Relaxed structures from a DFT study of interstitial Na at the double Shockley stacking fault (6,2) on (0001) in SiC (P63mc); 4H polytype

They can include metastable forms, forms that only their symmetry keeps from distorting, and reference structures, such as a clean host or a free molecule. Many lattices were held, and may come from another functional. Learned potentials proposed many of the starting structures, and made any amorphous part.

A periodic cell with the fault and a point defect at one site (144 C, 1 Na and 144 Si atoms, charge +1), relaxed in r2SCAN:
289
Lattice="9.2277 -5.3276 0 0 10.6552 0 -1.538 0.8879 30.1994" pbc="T T T"
Si 7.69 -2.667 0.017
Si 3.076 -0.004 0.016
Si 6.152 -0.004 0.016
Si 1.538 2.66 0.016
Si 4.614 2.66 0.016
Si 7.69 2.66 0.016
Si 0 5.324 0.017
Si 3.076 5.325 0.016
Si 6.152 5.325 0.016
Si 1.538 7.988 0.017
Si 4.614 7.988 0.017
Si 0 10.652 0.017
C 7.691 -2.668 1.899
C 3.077 -0.004 1.898
C 6.153 -0.004 1.898
C 1.539 2.66 1.898
C 4.615 2.66 1.898
C 7.691 2.66 1.898
C 0.001 5.324 1.899
C 3.077 5.324 1.898
C 6.153 5.324 1.898
C 1.539 7.987 1.899
C 4.615 7.988 1.899
C 0.001 10.651 1.899
Si 6.153 -1.78 2.528
Si 1.539 0.884 2.528
Si 4.615 0.884 2.528
Si 7.691 0.884 2.528
Si 0.001 3.548 2.528
Si 3.077 3.548 2.528
Si 6.153 3.548 2.528
Si 1.539 6.212 2.528
Si 4.615 6.212 2.528
Si 7.691 6.212 2.528
Si 0.001 8.875 2.528
Si 3.077 8.875 2.528
C 6.153 -1.78 4.418
C 1.54 0.884 4.418
C 4.615 0.884 4.418
C 7.691 0.884 4.418
C 0.001 3.548 4.418
C 3.077 3.548 4.418
C 6.154 3.548 4.418
C 1.539 6.211 4.418
C 4.615 6.211 4.418
C 7.691 6.211 4.418
C 0.002 8.875 4.418
C 3.077 8.875 4.418
Si 7.691 -2.668 5.039
Si 3.077 -0.004 5.039
Si 6.153 -0.004 5.039
Si 1.539 2.66 5.038
Si 4.615 2.66 5.038
Si 7.691 2.66 5.039
Si 0.001 5.324 5.039
Si 3.077 5.324 5.039
Si 6.153 5.324 5.039
Si 1.539 7.987 5.039
Si 4.615 7.987 5.039
Si 0.001 10.651 5.039
C 7.691 -2.668 6.925
C 3.077 -0.004 6.925
C 6.153 -0.004 6.925
C 1.539 2.66 6.924
C 4.615 2.66 6.924
C 7.691 2.66 6.925
C 0.001 5.324 6.925
C 3.077 5.324 6.924
C 6.153 5.324 6.925
C 1.539 7.988 6.925
C 4.615 7.988 6.925
C 0.001 10.651 6.925
Si 3.077 1.772 7.55
Si 1.539 4.436 7.55
Si 4.615 4.436 7.55
Si 4.615 -0.892 7.55
Si 7.691 -0.892 7.551
Si 0.001 1.772 7.551
Si 6.153 1.772 7.551
Si 7.691 4.436 7.55
Si 0.001 7.1 7.551
Si 3.077 7.1 7.551
Si 6.153 7.1 7.551
Si 1.539 9.764 7.551
C 4.615 -0.891 9.445
C 7.691 -0.892 9.445
C 0.001 1.772 9.445
C 3.077 1.773 9.443
C 6.153 1.772 9.445
C 1.54 4.435 9.443
C 4.614 4.435 9.443
C 7.69 4.435 9.445
C 0.002 7.099 9.445
C 3.077 7.1 9.445
C 6.152 7.099 9.445
C 1.539 9.764 9.445
Si 7.69 -2.668 10.062
Si 3.077 -0.002 10.059
Si 6.154 -0.004 10.062
Si 1.539 2.66 10.061
Si 4.615 2.66 10.061
Si 7.692 2.659 10.062
Si 0.003 5.323 10.06
Si 3.077 5.323 10.061
Si 6.151 5.323 10.059
Si 1.539 7.988 10.062
Si 4.615 7.988 10.062
Si 0 10.651 10.062
C 3.077 0.001 11.95
C 0.006 5.321 11.95
C 6.149 5.321 11.95
C 7.689 -2.67 11.953
C 6.156 -0.005 11.953
C 1.54 2.66 11.952
C 4.615 2.66 11.953
C 7.693 2.658 11.953
C 3.077 5.323 11.952
C 1.54 7.99 11.953
C 4.615 7.99 11.953
C -0.001 10.65 11.953
Si 3.077 -1.772 12.566
Si 6.153 -1.78 12.574
Si 1.537 0.884 12.568
Si 4.618 0.884 12.568
Si 7.698 0.879 12.566
Si 0.001 3.545 12.568
Si 3.077 3.548 12.573
Si 6.154 3.545 12.568
Si 1.541 6.213 12.568
Si 4.614 6.213 12.568
Si 7.684 6.207 12.566
Si 0.001 8.875 12.574
C 3.078 -1.76 14.457
C 6.153 -1.78 14.47
C 1.533 0.885 14.463
C 4.623 0.885 14.463
C 7.709 0.874 14.457
C -0.001 3.541 14.463
C 3.078 3.548 14.468
C 6.156 3.541 14.463
C 1.544 6.217 14.463
C 4.611 6.217 14.463
C 7.674 6.202 14.457
C 0.002 8.875 14.47
Si 1.535 -0.887 15.089
Si 4.62 -0.887 15.089
Si 7.694 -0.899 15.089
Si -0.022 1.758 15.053
Si 3.078 1.766 15.077
Si 6.177 1.758 15.053
Si 1.535 4.438 15.077
Si 4.62 4.438 15.077
Si 7.689 4.429 15.089
Si 0.009 7.101 15.089
Si 3.078 7.126 15.053
Si 6.147 7.101 15.089
C -0.096 1.716 16.947
C 6.251 1.716 16.946
C 3.077 7.213 16.947
C 1.529 -0.876 16.986
C 4.626 -0.876 16.986
C 7.7 -0.908 16.986
C 3.078 1.747 16.966
C 1.518 4.449 16.966
C 4.637 4.448 16.966
C 7.683 4.419 16.986
C 0.02 7.101 16.986
C 6.135 7.101 16.986
Si 1.361 2.557 17.54
Si 4.795 2.557 17.54
Si 3.077 5.53 17.54
Si 7.652 -2.671 17.622
Si 4.632 -2.632 17.622
Si 3.077 -0.01 17.619
Si 6.176 -0.035 17.622
Si 7.73 2.657 17.622
Si -0.004 5.327 17.619
Si 6.159 5.327 17.619
Si 1.523 8.023 17.622
Si -0.021 10.62 17.622
Na 3.078 3.547 18.26
C 4.615 -2.66 19.508
C 7.684 -2.671 19.508
C 3.077 -0.001 19.51
C 6.159 -0.007 19.508
C 1.512 2.646 19.533
C 4.642 2.645 19.533
C 7.697 2.657 19.508
C 0.003 5.323 19.51
C 6.151 5.323 19.51
C 3.077 5.355 19.533
C 1.539 7.995 19.508
C -0.005 10.648 19.508
Si 3.077 -1.775 20.145
Si 6.153 -1.779 20.146
Si 7.694 0.883 20.145
Si 7.688 6.211 20.145
Si 0.001 8.876 20.146
Si 1.532 0.872 20.152
Si 4.622 0.872 20.153
Si -0.014 3.549 20.153
Si 6.167 3.549 20.153
Si 1.531 6.224 20.152
Si 4.623 6.224 20.152
Si 3.077 3.549 20.368
C 7.691 -4.442 22.029
C 6.152 -1.779 22.028
C 1.539 0.882 22.037
C 4.613 0.882 22.037
C 7.688 0.886 22.029
C -0.002 3.551 22.037
C 6.154 3.551 22.037
C 1.535 6.213 22.037
C 4.617 6.213 22.037
C 0 8.876 22.028
C 3.076 8.875 22.029
C 3.076 3.549 22.151
Si 6.156 -3.552 22.671
Si 4.614 -0.896 22.671
Si 7.686 -0.889 22.671
Si 3.076 1.743 22.706
Si -0.001 1.772 22.672
Si 6.153 1.772 22.672
Si 7.694 4.439 22.671
Si 1.512 4.452 22.706
Si 4.64 4.452 22.706
Si -0.004 7.103 22.671
Si 3.076 7.101 22.672
Si 1.538 9.76 22.671
C 6.153 -3.553 24.557
C 4.614 -0.893 24.557
C 7.688 -0.889 24.558
C 0 1.774 24.559
C 3.076 1.765 24.577
C 6.151 1.774 24.559
C 1.531 4.441 24.577
C 4.62 4.441 24.577
C 7.691 4.438 24.557
C -0.002 7.102 24.558
C 3.075 7.1 24.559
C 1.537 9.763 24.557
Si 6.152 -1.779 25.188
Si 1.534 0.881 25.195
Si 4.617 0.881 25.195
Si 7.689 0.886 25.188
Si -0.006 3.548 25.195
Si 3.076 3.549 25.196
Si 6.157 3.548 25.195
Si 1.536 6.218 25.195
Si 4.616 6.218 25.195
Si 7.69 6.213 25.188
Si 0 8.877 25.188
Si 3.076 8.876 25.188
C 6.152 -1.779 27.068
C 1.536 0.884 27.072
C 4.616 0.884 27.072
C 7.69 0.885 27.068
C -0.002 3.548 27.072
C 3.076 3.549 27.072
C 6.154 3.548 27.072
C 1.538 6.215 27.072
C 4.614 6.215 27.072
C 7.689 6.212 27.068
C 0 8.876 27.068
C 3.076 8.877 27.068
Si 7.688 -2.668 27.704
Si 3.076 -0.003 27.704
Si 6.153 -0.004 27.705
Si 1.537 2.66 27.705
Si 4.615 2.66 27.705
Si 7.691 2.66 27.704
Si 0 5.325 27.704
Si 3.076 5.326 27.705
Si 6.152 5.325 27.704
Si 1.538 7.99 27.704
Si 4.614 7.99 27.704
Si -0.001 10.651 27.704
C 7.689 -2.668 29.591
C 3.076 -0.003 29.59
C 6.153 -0.004 29.591
C 1.538 2.66 29.591
C 4.614 2.66 29.591
C 7.691 2.66 29.591
C 0 5.324 29.591
C 3.076 5.325 29.591
C 6.152 5.324 29.59
C 1.538 7.989 29.591
C 4.614 7.989 29.591
C -0.001 10.652 29.591

A periodic cell with the fault and a point defect at one site (144 C, 1 Na and 144 Si atoms, charge +1), relaxed in r2SCAN:
289
Lattice="9.2277 -5.3276 0 0 10.6552 0 -1.538 0.8879 30.1994" pbc="T T T"
Si 7.69 -2.667 0.004
Si 3.076 -0.003 0.004
Si 6.152 -0.003 0.004
Si 1.538 2.661 0.005
Si 4.614 2.661 0.004
Si 7.69 2.661 0.004
Si 0 5.324 0.004
Si 3.076 5.325 0.004
Si 6.152 5.325 0.004
Si 1.538 7.989 0.004
Si 4.614 7.989 0.004
Si 0 10.652 0.004
C 7.691 -2.667 1.891
C 3.076 -0.003 1.891
C 6.153 -0.004 1.891
C 1.538 2.66 1.891
C 4.614 2.66 1.89
C 7.69 2.661 1.891
C 0.001 5.324 1.891
C 3.076 5.324 1.891
C 6.153 5.324 1.891
C 1.538 7.988 1.89
C 4.615 7.988 1.89
C 0.001 10.652 1.891
Si 6.153 -1.78 2.517
Si 1.538 0.884 2.517
Si 4.614 0.884 2.516
Si 7.69 0.885 2.516
Si 0 3.548 2.517
Si 3.076 3.548 2.517
Si 6.152 3.548 2.516
Si 1.538 6.212 2.516
Si 4.614 6.212 2.516
Si 7.69 6.212 2.517
Si 0.001 8.876 2.517
Si 3.077 8.876 2.516
C 6.152 -1.78 4.411
C 1.538 0.884 4.412
C 4.614 0.884 4.409
C 7.69 0.885 4.409
C 0 3.548 4.412
C 3.076 3.548 4.411
C 6.151 3.548 4.409
C 1.538 6.213 4.409
C 4.614 6.211 4.409
C 7.69 6.212 4.412
C 0 8.876 4.411
C 3.077 8.875 4.409
Si 7.69 -2.667 5.028
Si 3.077 -0.004 5.026
Si 6.153 -0.003 5.026
Si 1.538 2.66 5.028
Si 4.614 2.659 5.025
Si 7.689 2.661 5.026
Si 0 5.325 5.026
Si 3.075 5.324 5.025
Si 6.151 5.323 5.026
Si 1.539 7.988 5.026
Si 4.614 7.987 5.025
Si 0 10.652 5.028
C 7.689 -2.667 6.92
C 3.079 -0.005 6.917
C 6.153 -0.002 6.915
C 1.538 2.661 6.92
C 4.614 2.658 6.915
C 7.687 2.662 6.915
C 0 5.329 6.917
C 3.073 5.325 6.915
C 6.148 5.323 6.917
C 1.54 7.989 6.915
C 4.613 7.986 6.915
C 0 10.652 6.919
Si 4.62 -0.895 7.535
Si 7.69 -0.889 7.538
Si 0 1.772 7.543
Si 3.077 1.771 7.538
Si 6.151 1.773 7.542
Si 1.537 4.439 7.538
Si 4.607 4.432 7.535
Si 7.687 4.436 7.538
Si 0 7.109 7.535
Si 3.076 7.1 7.542
Si 6.15 7.099 7.538
Si 1.54 9.764 7.538
C 1.545 -0.891 9.437
C 4.631 -0.901 9.43
C 7.694 -0.886 9.437
C 0 1.772 9.442
C 3.079 1.766 9.437
C 6.152 1.772 9.442
C 1.534 4.442 9.437
C 4.597 4.426 9.43
C 7.682 4.437 9.437
C 0 7.12 9.43
C 3.076 7.1 9.442
C 6.149 7.093 9.437
Si 7.685 -2.665 10.048
Si 3.099 -0.017 10.023
Si 1.543 2.663 10.048
Si 6.128 5.311 10.024
Si 0 5.351 10.024
Si 0 10.646 10.048
Si 6.159 -0.003 10.061
Si 4.612 2.654 10.06
Si 7.685 2.665 10.06
Si 3.069 5.325 10.061
Si 1.543 7.993 10.06
Si 4.616 7.981 10.06
C 7.669 -2.655 11.937
C 3.174 -0.06 11.917
C 1.56 2.673 11.937
C 6.055 5.268 11.917
C 0.001 5.437 11.918
C 0.001 10.627 11.937
C 6.171 -0.003 11.957
C 4.606 2.644 11.957
C 7.68 2.675 11.957
C 3.058 5.325 11.957
C 1.548 8.003 11.956
C 4.623 7.971 11.956
Si 1.718 0.781 12.511
Si 0.001 3.755 12.512
Si 7.512 6.109 12.512
Si 6.147 -1.776 12.591
Si 4.653 0.881 12.593
Si 7.674 0.919 12.593
Si 6.13 3.516 12.593
Si 3.083 3.551 12.591
Si 1.555 6.247 12.593
Si 4.576 6.208 12.593
Si 3.099 8.844 12.593
Si 0.001 8.869 12.591
Na 0.002 1.773 13.233
C 6.155 -1.781 14.481
C 1.566 0.868 14.505
C 4.621 0.881 14.479
C 7.69 0.891 14.479
C 3.075 3.547 14.481
C 6.147 3.544 14.479
C 0.001 3.579 14.505
C 1.539 6.219 14.479
C 4.609 6.208 14.479
C 7.665 6.196 14.505
C 0.001 8.877 14.482
C 3.083 8.872 14.479
Si 4.618 -0.894 15.116
Si 7.683 -0.88 15.125
Si 3.091 1.773 15.124
Si 6.153 1.772 15.118
Si 1.547 4.448 15.125
Si 4.612 4.434 15.117
Si 7.684 4.423 15.124
Si 0.001 7.103 15.117
Si 3.077 7.1 15.118
Si 6.139 7.1 15.125
Si 1.545 9.75 15.124
Si 0.001 1.772 15.341
C 4.614 -0.891 17.001
C 7.688 -0.891 17.01
C 3.08 1.774 17.01
C 6.154 1.772 17.001
C 1.543 4.436 17.01
C 4.618 4.437 17.001
C 7.693 4.433 17.009
C 0.002 7.097 17.001
C 3.077 7.1 17.001
C 6.151 7.102 17.01
C 1.538 9.76 17.009
C 0.002 1.772 17.126
Si 3.078 -0.004 17.639
Si 6.149 -0.002 17.639
Si 4.62 2.663 17.639
Si 7.692 2.655 17.639
Si 0.002 5.324 17.64
Si 3.082 5.326 17.639
Si 6.153 5.323 17.64
Si 1.539 7.983 17.639
Si 4.611 7.99 17.639
Si 7.665 -2.652 17.675
Si 1.566 2.675 17.675
Si 0.002 10.622 17.674
C 7.684 -2.663 19.541
C 3.077 -0.004 19.52
C 6.151 -0.003 19.52
C 1.547 2.664 19.541
C 4.618 2.662 19.52
C 7.692 2.658 19.521
C 0.002 5.323 19.521
C 3.08 5.325 19.52
C 6.154 5.324 19.52
C 1.539 7.985 19.52
C 4.613 7.989 19.52
C 0.002 10.644 19.541
Si 6.146 -1.775 20.161
Si 1.543 0.882 20.16
Si 4.614 0.886 20.152
Si 7.69 0.883 20.152
Si 6.155 3.548 20.152
Si 0.002 3.552 20.16
Si 3.085 3.552 20.161
Si 1.541 6.211 20.152
Si 4.616 6.214 20.152
Si 7.688 6.21 20.16
Si 0.001 8.868 20.161
Si 3.076 8.875 20.152
C 6.149 -1.777 22.037
C 1.539 0.885 22.037
C 4.614 0.886 22.032
C 7.69 0.884 22.032
C 0.001 3.55 22.037
C 6.153 3.549 22.032
C 3.08 3.551 22.038
C 1.539 6.212 22.032
C 4.615 6.213 22.032
C 7.69 6.212 22.037
C 0 8.873 22.038
C 3.075 8.877 22.032
Si 4.612 -0.89 22.669
Si 7.689 -0.89 22.669
Si 0.001 1.773 22.669
Si 3.078 1.774 22.669
Si 6.152 1.773 22.666
Si 1.54 4.437 22.669
Si 4.617 4.438 22.669
Si 7.69 4.436 22.669
Si 0 7.098 22.669
Si 3.076 7.101 22.666
Si 6.151 7.101 22.669
Si 1.538 9.763 22.669
C 4.613 -0.89 24.555
C 7.69 -0.89 24.555
C 0 1.774 24.556
C 3.076 1.774 24.555
C 6.152 1.773 24.554
C 1.539 4.437 24.556
C 4.615 4.438 24.555
C 7.69 4.437 24.555
C 0 7.1 24.555
C 3.076 7.101 24.554
C 6.152 7.102 24.555
C 1.538 9.765 24.555
Si 6.152 -1.778 25.18
Si 1.538 0.886 25.18
Si 4.614 0.886 25.18
Si 7.69 0.885 25.18
Si 0 3.55 25.18
Si 3.077 3.55 25.18
Si 6.152 3.549 25.18
Si 1.538 6.213 25.18
Si 4.614 6.214 25.18
Si 7.69 6.213 25.18
Si 0 8.876 25.18
Si 3.076 8.877 25.18
C 6.152 -1.778 27.063
C 1.538 0.886 27.063
C 4.614 0.886 27.063
C 7.69 0.885 27.063
C 0 3.549 27.063
C 3.076 3.55 27.063
C 6.152 3.549 27.063
C 1.538 6.213 27.063
C 4.614 6.213 27.062
C 7.69 6.213 27.062
C 0 8.877 27.063
C 3.076 8.877 27.062
Si 7.69 -2.666 27.692
Si 3.076 -0.002 27.692
Si 6.152 -0.002 27.693
Si 1.538 2.662 27.692
Si 4.614 2.661 27.693
Si 7.69 2.661 27.692
Si 0 5.325 27.692
Si 3.076 5.325 27.693
Si 6.152 5.325 27.692
Si 1.538 7.989 27.693
Si 4.614 7.989 27.693
Si 0 10.653 27.692
C 7.69 -2.667 29.583
C 3.076 -0.003 29.583
C 6.152 -0.003 29.583
C 1.538 2.661 29.583
C 4.614 2.661 29.583
C 7.69 2.661 29.583
C 0 5.325 29.583
C 3.076 5.325 29.583
C 6.152 5.325 29.583
C 1.538 7.988 29.583
C 4.614 7.989 29.583
C 0 10.652 29.583

A periodic cell with the fault and a point defect at one site (144 C, 1 Na and 144 Si atoms, charge +1), relaxed in r2SCAN:
289
Lattice="9.2277 -5.3276 0 0 10.6552 0 -1.538 0.8879 30.1994" pbc="T T T"
C 6.231 -0.045 1.843
C 3.077 5.418 1.843
C -0.077 10.61 1.843
C 7.699 -2.677 1.883
C 4.622 -2.65 1.882
C 3.077 -0.003 1.882
C 1.536 2.665 1.882
C 4.618 2.665 1.882
C 7.682 2.65 1.882
C 0.017 5.327 1.883
C 6.137 5.327 1.882
C 1.532 8.006 1.883
Si 1.394 0.805 2.437
Si 4.759 0.805 2.438
Si 3.077 3.718 2.437
Si 6.172 -1.799 2.519
Si 7.72 0.883 2.519
Si -0.001 3.553 2.519
Si 6.155 3.553 2.519
Si 1.528 6.244 2.52
Si 4.626 6.244 2.519
Si 7.661 6.211 2.52
Si -0.018 8.856 2.519
Si 3.077 8.877 2.519
Na 3.075 1.775 3.444
C 6.157 -1.781 4.412
C 1.482 0.856 4.429
C 4.669 0.856 4.429
C 7.697 0.887 4.412
C -0.018 3.563 4.415
C 3.076 3.615 4.428
C 6.171 3.562 4.415
C 1.537 6.222 4.413
C 4.617 6.222 4.412
C 7.684 6.215 4.413
C -0.003 8.874 4.412
C 3.077 8.858 4.415
Si 4.622 -2.667 5.049
Si 7.684 -2.668 5.049
Si 7.696 2.659 5.049
Si 0.001 5.335 5.049
Si 6.151 5.335 5.049
Si 1.532 7.989 5.049
Si 3.076 -0.066 5.095
Si 6.182 -0.017 5.065
Si 1.481 2.697 5.095
Si 4.671 2.697 5.094
Si 3.077 5.361 5.065
Si -0.03 10.638 5.065
C 4.616 -2.662 6.931
C 7.69 -2.665 6.931
C 6.16 -0.004 6.941
C 7.69 2.663 6.931
C 0.002 5.33 6.931
C 3.076 5.338 6.941
C 6.15 5.33 6.931
C 1.536 7.993 6.931
C -0.009 10.651 6.942
C 3.076 -0.005 6.951
C 1.532 2.668 6.951
C 4.619 2.668 6.95
Si 6.152 -3.551 7.572
Si 4.622 -0.892 7.58
Si 7.696 -0.89 7.576
Si -0.009 1.772 7.58
Si 3.076 1.777 7.576
Si 6.16 1.772 7.58
Si 7.684 4.437 7.576
Si 1.538 4.451 7.58
Si 4.614 4.451 7.58
Si 0 7.105 7.572
Si 3.076 7.111 7.576
Si 1.529 9.763 7.58
C 6.151 -3.55 9.458
C 1.535 -0.887 9.461
C 4.616 -0.887 9.462
C 7.693 -0.888 9.46
C -0.002 1.776 9.462
C 3.075 1.777 9.458
C 6.153 1.776 9.462
C 1.538 4.443 9.462
C 4.613 4.443 9.461
C 7.686 4.439 9.46
C -0.001 7.105 9.458
C 3.075 7.108 9.46
Si 4.614 -2.663 10.091
Si 7.689 -2.663 10.092
Si 3.075 0 10.089
Si 6.154 0 10.091
Si 1.537 2.665 10.089
Si 4.614 2.665 10.089
Si 7.69 2.664 10.092
Si 0 5.33 10.092
Si 3.076 5.332 10.092
Si 6.151 5.33 10.092
Si 1.537 7.992 10.092
Si -0.003 10.655 10.092
C 4.614 -2.663 11.971
C 7.689 -2.663 11.971
C -0.001 0 11.97
C 3.076 0.001 11.969
C 6.152 0 11.97
C 1.538 2.664 11.969
C 4.614 2.664 11.969
C 7.69 2.664 11.971
C 0 5.329 11.971
C 3.076 5.329 11.97
C 6.152 5.329 11.971
C 1.538 7.992 11.971
Si 7.69 -4.439 12.601
Si 3.076 -1.775 12.6
Si 6.152 -1.775 12.601
Si 1.538 0.889 12.599
Si 4.614 0.888 12.599
Si 7.69 0.889 12.601
Si 0 3.552 12.6
Si 3.076 3.553 12.599
Si 6.152 3.552 12.6
Si 1.538 6.216 12.601
Si 4.614 6.217 12.601
Si 0 8.88 12.601
C 7.69 -4.44 14.482
C 3.076 -1.775 14.482
C 6.152 -1.776 14.482
C 1.538 0.888 14.481
C 4.614 0.888 14.481
C 7.69 0.888 14.482
C 0 3.552 14.481
C 3.076 3.552 14.481
C 6.152 3.552 14.482
C 1.538 6.216 14.482
C 4.614 6.216 14.482
C 0 8.88 14.482
Si 6.152 -3.552 15.11
Si 1.538 -0.888 15.109
Si 4.614 -0.888 15.109
Si 7.69 -0.888 15.11
Si 0 1.776 15.109
Si 3.076 1.776 15.109
Si 6.152 1.776 15.109
Si 1.538 4.44 15.109
Si 4.614 4.44 15.109
Si 7.69 4.44 15.109
Si 0 7.104 15.11
Si 3.076 7.104 15.109
C 6.152 -3.552 16.993
C 1.538 -0.888 16.993
C 4.614 -0.888 16.993
C 7.69 -0.888 16.993
C 0 1.776 16.993
C 3.076 1.776 16.993
C 6.152 1.776 16.993
C 1.538 4.439 16.993
C 4.614 4.439 16.993
C 7.69 4.439 16.993
C 0 7.103 16.993
C 3.076 7.104 16.993
Si 4.614 -2.664 17.618
Si 7.69 -2.664 17.618
Si 0 0 17.618
Si 3.076 0 17.618
Si 6.152 0 17.618
Si 1.538 2.664 17.618
Si 4.614 2.664 17.618
Si 7.69 2.664 17.618
Si 0 5.327 17.618
Si 3.076 5.328 17.618
Si 6.152 5.327 17.618
Si 1.538 7.991 17.618
C 4.613 -2.664 19.504
C 7.689 -2.664 19.504
C -0.001 0 19.504
C 3.075 0 19.504
C 6.151 0 19.504
C 1.537 2.663 19.504
C 4.613 2.663 19.504
C 7.689 2.663 19.504
C -0.001 5.327 19.504
C 3.075 5.327 19.504
C 6.151 5.327 19.504
C 1.537 7.991 19.504
Si 7.689 -4.44 20.127
Si 3.075 -1.776 20.127
Si 6.151 -1.776 20.127
Si 1.537 0.888 20.127
Si 4.613 0.888 20.127
Si 7.689 0.887 20.127
Si -0.001 3.551 20.127
Si 3.075 3.552 20.127
Si 6.151 3.551 20.127
Si 1.537 6.215 20.127
Si 4.613 6.215 20.127
Si -0.001 8.879 20.127
C 6.15 -1.776 22.014
C 1.536 0.887 22.015
C 4.612 0.887 22.014
C 7.688 0.887 22.014
C -0.001 3.551 22.014
C 3.074 3.551 22.015
C 6.15 3.551 22.014
C 1.536 6.215 22.014
C 4.612 6.215 22.014
C 7.688 6.215 22.014
C -0.002 8.879 22.014
C 3.074 8.879 22.014
Si 4.613 -0.889 22.64
Si 7.688 -0.889 22.64
Si -0.001 1.775 22.641
Si 3.074 1.775 22.641
Si 6.15 1.775 22.64
Si 1.536 4.439 22.641
Si 4.612 4.439 22.64
Si 7.688 4.439 22.64
Si -0.001 7.103 22.64
Si 3.074 7.103 22.64
Si 6.15 7.103 22.64
Si 1.536 9.767 22.64
C 1.537 -0.888 24.535
C 4.614 -0.889 24.534
C 7.689 -0.889 24.535
C -0.001 1.775 24.536
C 3.075 1.775 24.536
C 6.151 1.775 24.534
C 1.537 4.439 24.536
C 4.613 4.439 24.535
C 7.688 4.439 24.534
C -0.001 7.103 24.534
C 3.074 7.103 24.534
C 6.151 7.102 24.534
Si 3.076 -1.776 25.151
Si 6.151 -1.778 25.151
Si 1.537 0.887 25.153
Si 4.614 0.887 25.152
Si 7.69 0.888 25.151
Si 6.151 3.55 25.151
Si -0.001 3.551 25.153
Si 3.075 3.551 25.153
Si 1.537 6.216 25.152
Si 4.612 6.215 25.151
Si 7.689 6.215 25.152
Si -0.002 8.879 25.151
C 3.078 -1.775 27.042
C 6.153 -1.779 27.042
C 1.539 0.888 27.045
C 4.617 0.886 27.045
C 7.692 0.888 27.042
C 6.152 3.549 27.042
C 0.001 3.551 27.045
C 3.076 3.551 27.045
C 1.539 6.218 27.045
C 4.612 6.216 27.041
C 7.688 6.214 27.044
C -0.001 8.88 27.042
Si 4.615 -2.664 27.668
Si 7.69 -2.665 27.666
Si 0 -0.001 27.666
Si 3.077 -0.001 27.666
Si 6.159 -0.004 27.662
Si 1.539 2.663 27.67
Si 4.615 2.663 27.666
Si 7.69 2.663 27.668
Si 0.001 5.328 27.666
Si 3.076 5.328 27.666
Si 6.146 5.324 27.661
Si 1.538 7.998 27.661
C 4.615 -2.664 29.569
C 7.69 -2.669 29.566
C -0.003 0.001 29.566
C 3.081 0.001 29.566
C 6.168 -0.009 29.557
C 1.539 2.664 29.57
C 4.616 2.659 29.566
C 7.691 2.663 29.569
C 0.005 5.33 29.566
C 3.073 5.33 29.567
C 6.138 5.319 29.557
C 1.539 8.008 29.557
Si 3.08 -1.772 30.186
Si 6.155 -1.782 30.186
Si 1.539 0.886 30.181
Si 4.636 0.875 30.153
Si 6.151 3.546 30.186
Si 0 3.552 30.182
Si 3.079 3.552 30.182
Si -1.531 6.216 30.186
Si 1.539 6.239 30.154
Si 4.609 6.216 30.186
Si 7.67 6.203 30.153
Si -0.002 8.884 30.186
